Relaxed structures from a DFT study of B on Si's site next to a vacancy of Si in Si (Fd-3m)

They can include metastable forms, forms that only their symmetry keeps from distorting, and reference structures, such as a clean host or a free molecule. Many lattices were held, and may come from another functional. Learned potentials proposed many of the starting structures, and made any amorphous part.

A supercell with the defect (1 B and 214 Si atoms, net moment 1 μB), relaxed in r2SCAN:
215
Lattice="16.3327 0 0 0 0 16.3327 0 -16.3327 0" pbc="T T T"
Si 0.678 -15.657 0.683
Si 6.114 -15.659 0.67
Si 11.567 -15.659 0.694
Si 3.4 -12.939 0.671
Si 8.845 -12.933 0.684
Si 14.291 -12.937 0.696
Si 0.681 -10.203 0.676
Si 6.124 -10.208 0.677
Si 11.57 -10.208 0.686
Si 3.401 -7.48 0.67
Si 8.848 -7.485 0.679
Si 14.294 -7.47 0.681
Si 0.679 -4.759 0.678
Si 6.124 -4.76 0.67
Si 11.575 -4.759 0.683
Si 3.398 -2.041 0.676
Si 8.853 -2.042 0.675
Si 14.292 -2.043 0.685
Si 4.761 -14.295 2.039
Si 2.04 -11.574 2.031
Si 7.486 -11.569 2.042
Si 4.765 -8.843 2.033
Si 10.209 -8.846 2.045
Si 15.652 -8.841 2.047
Si 2.043 -6.122 2.037
Si 7.49 -6.12 2.036
Si 4.766 -3.4 2.035
Si 15.656 -3.4 2.048
Si 2.041 -0.683 2.045
Si 7.493 -0.68 2.036
Si 10.208 -14.293 2.05
Si 15.654 -14.302 2.055
Si 12.93 -11.57 2.052
Si 12.937 -6.114 2.054
Si 10.232 -3.399 2.06
Si 12.937 -0.686 2.056
Si 3.4 -15.654 3.407
Si 8.86 -15.663 3.415
Si 14.3 -15.669 3.426
Si 0.682 -12.932 3.405
Si 6.129 -12.938 3.401
Si 11.576 -12.939 3.415
Si 3.408 -10.217 3.389
Si 8.851 -10.212 3.405
Si 14.296 -10.214 3.416
Si 0.689 -7.479 3.412
Si 6.132 -7.487 3.396
Si 11.575 -7.485 3.406
Si 3.409 -4.767 3.398
Si 8.855 -4.762 3.403
Si 14.306 -4.756 3.427
Si 0.687 -2.046 3.414
Si 6.132 -2.042 3.395
Si 11.616 -2.049 3.453
Si 2.042 -14.29 4.77
Si 7.491 -14.298 4.768
Si 12.94 -14.303 4.78
Si 4.77 -11.572 4.759
Si 10.212 -11.573 4.769
Si 15.652 -11.588 4.781
Si 2.046 -8.863 4.752
Si 7.494 -8.845 4.763
Si 12.935 -8.845 4.771
Si 4.771 -6.13 4.757
Si 10.223 -6.118 4.768
Si 15.663 -6.113 4.789
Si 2.052 -3.411 4.767
Si 7.491 -3.401 4.761
Si 4.771 -0.681 4.758
Si 10.236 -0.684 4.789
Si 15.672 -0.692 4.797
Si 13.015 -3.392 4.852
Si 0.686 -15.653 6.148
Si 6.121 -15.654 6.129
Si 3.404 -12.927 6.123
Si 8.86 -12.944 6.13
Si 0.681 -10.213 6.125
Si 6.14 -10.219 6.122
Si 11.574 -10.211 6.13
Si 3.423 -7.519 6.106
Si 8.857 -7.483 6.126
Si 14.299 -7.481 6.136
Si 6.129 -4.766 6.12
Si 11.591 -4.758 6.14
Si 3.409 -2.046 6.119
Si 8.851 -2.044 6.129
Si 11.617 -15.675 6.164
Si 14.301 -12.964 6.159
Si 0.716 -4.76 6.166
Si 14.44 -2.051 6.281
Si 4.758 -14.287 7.486
Si 10.223 -14.308 7.492
Si 15.65 -14.332 7.548
Si 2.042 -11.57 7.486
Si 7.499 -11.576 7.487
Si 12.934 -11.578 7.49
Si 4.776 -8.864 7.482
Si 15.654 -8.853 7.489
Si 10.22 -8.84 7.49
Si 2.066 -6.173 7.463
Si 7.49 -6.123 7.484
Si 12.959 -6.105 7.5
Si 4.762 -3.409 7.477
Si 10.214 -3.401 7.49
Si 2.074 -0.672 7.458
Si 7.484 -0.683 7.487
Si 12.997 -0.687 7.562
Si 15.888 -3.397 7.707
Si 3.381 -15.647 8.844
Si 0.678 -12.927 8.85
Si 6.123 -12.93 8.846
Si 3.403 -10.213 8.848
Si 8.851 -10.204 8.846
Si 0.68 -7.491 8.848
Si 6.113 -7.476 8.839
Si 3.359 -4.754 8.812
Si 8.847 -4.759 8.847
Si 6.112 -2.041 8.842
Si 8.845 -15.657 8.851
Si 11.576 -12.942 8.851
Si 14.287 -10.211 8.851
Si 11.583 -7.472 8.852
Si 14.338 -4.741 8.875
Si 11.577 -2.045 8.855
Si 14.39 -15.744 9.001
Si 1.816 -3.389 9.97
Si 1.98 -14.328 10.213
Si 7.474 -14.3 10.206
Si 12.937 -14.297 10.231
Si 4.747 -11.586 10.21
Si 10.205 -11.577 10.214
Si 15.648 -11.569 10.213
Si 2.039 -8.852 10.207
Si 12.921 -8.854 10.212
Si 7.48 -8.838 10.206
Si 15.634 -6.157 10.227
Si 4.737 -6.107 10.196
Si 10.225 -6.103 10.208
Si 7.479 -3.396 10.202
Si 12.98 -3.348 10.217
Si 4.73 -0.686 10.191
Si 10.209 -0.682 10.211
B 15.337 -0.367 10.524
Si 3.246 -2.047 11.422
Si 0.525 -15.739 11.47
Si 0.65 -4.736 11.52
Si 14.383 -1.889 11.474
Si 6.101 -15.663 11.562
Si 11.557 -15.645 11.579
Si 3.369 -12.959 11.563
Si 8.831 -12.933 11.57
Si 14.277 -12.917 11.582
Si 0.676 -10.209 11.573
Si 6.111 -10.208 11.565
Si 11.554 -10.206 11.574
Si 3.39 -7.475 11.561
Si 8.844 -7.467 11.563
Si 14.276 -7.506 11.584
Si 6.099 -4.749 11.553
Si 11.6 -4.733 11.563
Si 8.842 -2.04 11.569
Si 4.676 -3.386 12.847
Si 4.749 -14.296 12.924
Si 10.193 -14.287 12.937
Si 15.629 -14.293 12.924
Si 2.038 -11.573 12.929
Si 7.475 -11.565 12.93
Si 12.917 -11.558 12.942
Si 15.647 -8.854 12.94
Si 4.755 -8.838 12.924
Si 10.198 -8.835 12.931
Si 2.024 -6.098 12.901
Si 7.472 -6.109 12.921
Si 12.929 -6.117 12.93
Si 10.212 -3.398 12.925
Si 15.639 -3.346 12.88
Si 1.965 -0.681 12.864
Si 7.472 -0.68 12.923
Si 12.934 -0.664 12.924
Si 3.363 -15.668 14.245
Si 6.074 -2.04 14.245
Si 8.835 -15.655 14.294
Si 14.28 -15.645 14.3
Si 0.677 -12.938 14.286
Si 6.114 -12.932 14.287
Si 11.562 -12.932 14.299
Si 3.397 -10.205 14.286
Si 8.841 -10.205 14.29
Si 14.285 -10.209 14.306
Si 0.672 -7.468 14.276
Si 6.12 -7.479 14.284
Si 11.565 -7.477 14.293
Si 3.385 -4.752 14.269
Si 8.843 -4.757 14.284
Si 14.294 -4.732 14.259
Si 0.671 -2.04 14.282
Si 11.576 -2.04 14.283
Si 2.036 -14.303 15.641
Si 4.759 -11.567 15.649
Si 2.035 -8.835 15.64
Si 7.482 -8.841 15.649
Si 4.757 -6.113 15.636
Si 15.648 -6.102 15.635
Si 2.035 -3.396 15.646
Si 7.466 -3.394 15.627
Si 12.933 -3.399 15.648
Si 4.738 -0.678 15.627
Si 10.213 -0.678 15.647
Si 7.478 -14.29 15.653
Si 12.923 -14.29 15.667
Si 10.204 -11.566 15.656
Si 15.646 -11.578 15.657
Si 12.927 -8.837 15.66
Si 10.204 -6.117 15.654
Si 15.648 -0.68 15.651

A supercell with the defect (1 B and 62 Si atoms, net moment 1 μB), relaxed in r2SCAN:
63
Lattice="10.8884 0 0 0 0 10.8885 0 -10.8885 0" pbc="T T T"
Si 5.978 -10.306 0.588
Si 8.745 -2.037 0.586
Si 3.491 -1.891 0.589
Si 0.658 -10.207 0.69
Si 3.381 -7.482 0.702
Si 8.813 -7.499 0.675
Si 0.689 -4.733 0.668
Si 6.103 -4.74 0.654
Si 4.741 -8.854 2.044
Si 10.188 -8.841 2.047
Si 7.474 -6.106 2.025
Si 10.172 -3.392 2
Si 4.754 -3.345 2.002
Si 2.048 -0.665 2.033
Si 7.423 -0.682 1.995
Si 2.028 -6.103 2.054
Si 3.393 -10.21 3.424
Si 8.821 -10.228 3.38
Si 0.678 -7.486 3.407
Si 6.131 -7.484 3.395
Si 8.845 -4.761 3.39
Si 3.415 -4.735 3.393
Si 0.69 -2.037 3.392
Si 6.121 -2.046 3.406
Si 7.483 -8.857 4.754
Si 2.037 -8.845 4.784
Si 4.758 -6.123 4.769
Si 10.212 -6.121 4.76
Si 2.08 -3.396 4.798
Si 7.491 -3.406 4.759
Si 4.771 -0.682 4.779
Si 10.217 -0.68 4.755
Si 6.121 -10.21 6.141
Si 8.864 -7.514 6.108
Si 0.694 -4.764 6.128
Si 6.152 -4.768 6.147
Si 8.856 -2.052 6.117
Si 0.706 -10.231 6.153
Si 3.41 -7.502 6.157
Si 3.496 -2.039 6.225
Si 7.535 -0.655 7.437
Si 4.757 -8.885 7.542
Si 10.22 -8.858 7.488
Si 7.505 -6.166 7.468
Si 2.06 -6.11 7.497
Si 10.214 -3.406 7.482
Si 2.091 -0.685 7.55
Si 4.905 -3.408 7.614
Si 0.688 -7.485 8.841
Si 8.825 -4.766 8.82
Si 8.83 -10.207 8.85
Si 6.12 -7.488 8.853
Si 3.429 -4.741 8.867
Si 0.676 -2.045 8.851
Si 3.498 -10.307 8.994
Si 7.357 -3.408 10.066
Si 2.04 -8.855 10.23
Si 7.43 -8.884 10.218
Si 4.749 -6.139 10.223
Si 10.202 -6.123 10.214
Si 2.08 -3.346 10.214
Si 10.192 -0.679 10.199
B 4.456 -0.377 10.518

A supercell with the defect (1 B and 62 Si atoms, net moment 1 μB), relaxed in HSE06:
63
Lattice="10.8884 0 0 0 0 10.8885 0 -10.8885 0" pbc="T T T"
Si 5.977 -10.3 0.592
Si 8.729 -2.041 0.571
Si 3.486 -1.891 0.595
Si 0.653 -10.208 0.691
Si 3.376 -7.485 0.707
Si 8.812 -7.498 0.674
Si 0.687 -4.734 0.669
Si 6.096 -4.742 0.654
Si 4.739 -8.854 2.048
Si 10.186 -8.84 2.046
Si 7.474 -6.103 2.021
Si 10.166 -3.389 1.994
Si 4.753 -3.344 2.003
Si 2.045 -0.662 2.035
Si 7.42 -0.685 1.991
Si 2.026 -6.101 2.056
Si 3.392 -10.212 3.429
Si 8.821 -10.232 3.375
Si 0.676 -7.488 3.408
Si 6.131 -7.481 3.393
Si 8.845 -4.761 3.388
Si 3.413 -4.735 3.396
Si 0.692 -2.039 3.392
Si 6.121 -2.047 3.408
Si 7.486 -8.856 4.747
Si 2.038 -8.843 4.785
Si 4.759 -6.121 4.771
Si 10.214 -6.118 4.758
Si 2.09 -3.392 4.807
Si 7.492 -3.406 4.759
Si 4.774 -0.683 4.782
Si 10.221 -0.679 4.752
Si 6.123 -10.204 6.137
Si 8.869 -7.518 6.104
Si 0.696 -4.763 6.128
Si 6.158 -4.772 6.148
Si 8.86 -2.052 6.113
Si 0.71 -10.234 6.152
Si 3.41 -7.501 6.158
Si 3.515 -2.043 6.243
Si 7.542 -0.648 7.43
Si 4.757 -8.883 7.542
Si 10.226 -8.857 7.485
Si 7.51 -6.173 7.464
Si 2.064 -6.106 7.496
Si 10.215 -3.406 7.48
Si 4.937 -3.414 7.643
Si 2.095 -0.687 7.552
Si 8.833 -10.202 8.849
Si 0.689 -7.481 8.84
Si 8.822 -4.768 8.814
Si 6.119 -7.487 8.853
Si 3.43 -4.744 8.873
Si 0.675 -2.046 8.851
Si 3.491 -10.3 8.995
Si 7.328 -3.413 10.039
Si 2.035 -8.853 10.232
Si 7.429 -8.882 10.216
Si 4.745 -6.144 10.227
Si 10.199 -6.12 10.212
Si 2.08 -3.345 10.216
Si 10.189 -0.68 10.198
B 4.447 -0.369 10.524

A supercell with the defect (1 B and 62 Si atoms, net moment 1 μB), relaxed in PBEsol:
63
Lattice="10.8884 0 0 0 0 10.8885 0 -10.8885 0" pbc="T T T"
Si 5.972 -10.31 0.584
Si 6.113 -4.722 0.638
Si 8.738 -2.038 0.574
Si 3.496 -1.88 0.584
Si 0.658 -10.204 0.689
Si 3.383 -7.477 0.699
Si 8.811 -7.499 0.673
Si 0.693 -4.729 0.663
Si 4.742 -8.85 2.044
Si 10.185 -8.841 2.049
Si 7.472 -6.1 2.018
Si 10.17 -3.39 1.994
Si 4.755 -3.339 1.994
Si 2.046 -0.665 2.035
Si 7.421 -0.683 1.991
Si 2.028 -6.1 2.054
Si 3.393 -10.207 3.424
Si 8.819 -10.233 3.379
Si 0.679 -7.487 3.406
Si 6.136 -7.485 3.399
Si 8.849 -4.762 3.384
Si 3.42 -4.731 3.389
Si 0.686 -2.035 3.397
Si 6.122 -2.047 3.406
Si 7.48 -8.871 4.763
Si 2.036 -8.845 4.787
Si 4.756 -6.121 4.771
Si 10.212 -6.123 4.759
Si 2.088 -3.393 4.801
Si 7.495 -3.409 4.756
Si 4.773 -0.681 4.778
Si 10.21 -0.681 4.763
Si 8.868 -7.524 6.106
Si 0.698 -4.765 6.123
Si 6.156 -4.765 6.148
Si 8.845 -2.054 6.129
Si 0.706 -10.236 6.155
Si 6.124 -10.231 6.164
Si 3.413 -7.502 6.159
Si 3.509 -2.039 6.232
Si 4.754 -8.887 7.545
Si 10.212 -8.871 7.492
Si 7.51 -6.171 7.464
Si 2.067 -6.103 7.497
Si 10.217 -3.409 7.478
Si 7.475 -0.734 7.498
Si 4.954 -3.374 7.637
Si 2.095 -0.686 7.551
Si 8.808 -10.229 8.847
Si 0.684 -7.483 8.836
Si 8.822 -4.762 8.817
Si 6.12 -7.486 8.853
Si 3.445 -4.724 8.858
Si 0.676 -2.046 8.85
Si 3.502 -10.311 9
Si 7.332 -3.37 10.017
Si 2.04 -8.851 10.228
Si 7.427 -8.887 10.22
Si 4.753 -6.13 10.22
Si 10.199 -6.119 10.216
Si 2.088 -3.34 10.213
Si 10.192 -0.678 10.198
B 4.455 -0.373 10.518

A supercell with the defect (1 B and 62 Si atoms, net moment 1 μB), relaxed in RPBE:
63
Lattice="10.8884 0 0 0 0 10.8885 0 -10.8885 0" pbc="T T T"
Si 5.974 -10.307 0.586
Si 6.109 -4.723 0.636
Si 8.724 -2.043 0.562
Si 3.494 -1.886 0.586
Si 0.656 -10.207 0.689
Si 3.381 -7.48 0.702
Si 8.812 -7.499 0.673
Si 0.69 -4.73 0.665
Si 4.742 -8.852 2.047
Si 10.186 -8.842 2.048
Si 7.472 -6.098 2.015
Si 10.163 -3.388 1.989
Si 4.755 -3.343 1.997
Si 2.046 -0.666 2.035
Si 7.42 -0.686 1.989
Si 2.027 -6.1 2.054
Si 3.394 -10.21 3.427
Si 8.82 -10.235 3.376
Si 0.679 -7.488 3.406
Si 6.134 -7.48 3.398
Si 8.848 -4.761 3.384
Si 3.418 -4.732 3.391
Si 0.687 -2.038 3.396
Si 6.122 -2.048 3.407
Si 7.483 -8.867 4.757
Si 2.037 -8.845 4.787
Si 4.757 -6.118 4.774
Si 10.214 -6.121 4.758
Si 2.093 -3.391 4.807
Si 7.493 -3.41 4.758
Si 4.774 -0.684 4.782
Si 10.212 -0.681 4.761
Si 8.87 -7.522 6.104
Si 0.699 -4.763 6.125
Si 8.848 -2.055 6.126
Si 0.708 -10.236 6.154
Si 6.126 -10.225 6.157
Si 3.413 -7.502 6.159
Si 6.154 -4.763 6.155
Si 3.521 -2.044 6.245
Si 4.756 -8.887 7.544
Si 10.217 -8.867 7.49
Si 7.51 -6.173 7.463
Si 2.07 -6.1 7.497
Si 10.215 -3.41 7.48
Si 7.488 -0.718 7.487
Si 2.096 -0.688 7.551
Si 4.976 -3.369 7.666
Si 8.814 -10.222 8.847
Si 0.686 -7.479 8.837
Si 8.815 -4.759 8.818
Si 6.12 -7.487 8.853
Si 3.447 -4.724 8.862
Si 0.676 -2.046 8.851
Si 3.5 -10.308 8.997
Si 7.301 -3.366 9.994
Si 2.038 -8.852 10.229
Si 7.428 -8.886 10.219
Si 4.75 -6.135 10.223
Si 10.195 -6.117 10.214
Si 2.085 -3.343 10.214
Si 10.188 -0.681 10.199
B 4.457 -0.377 10.516
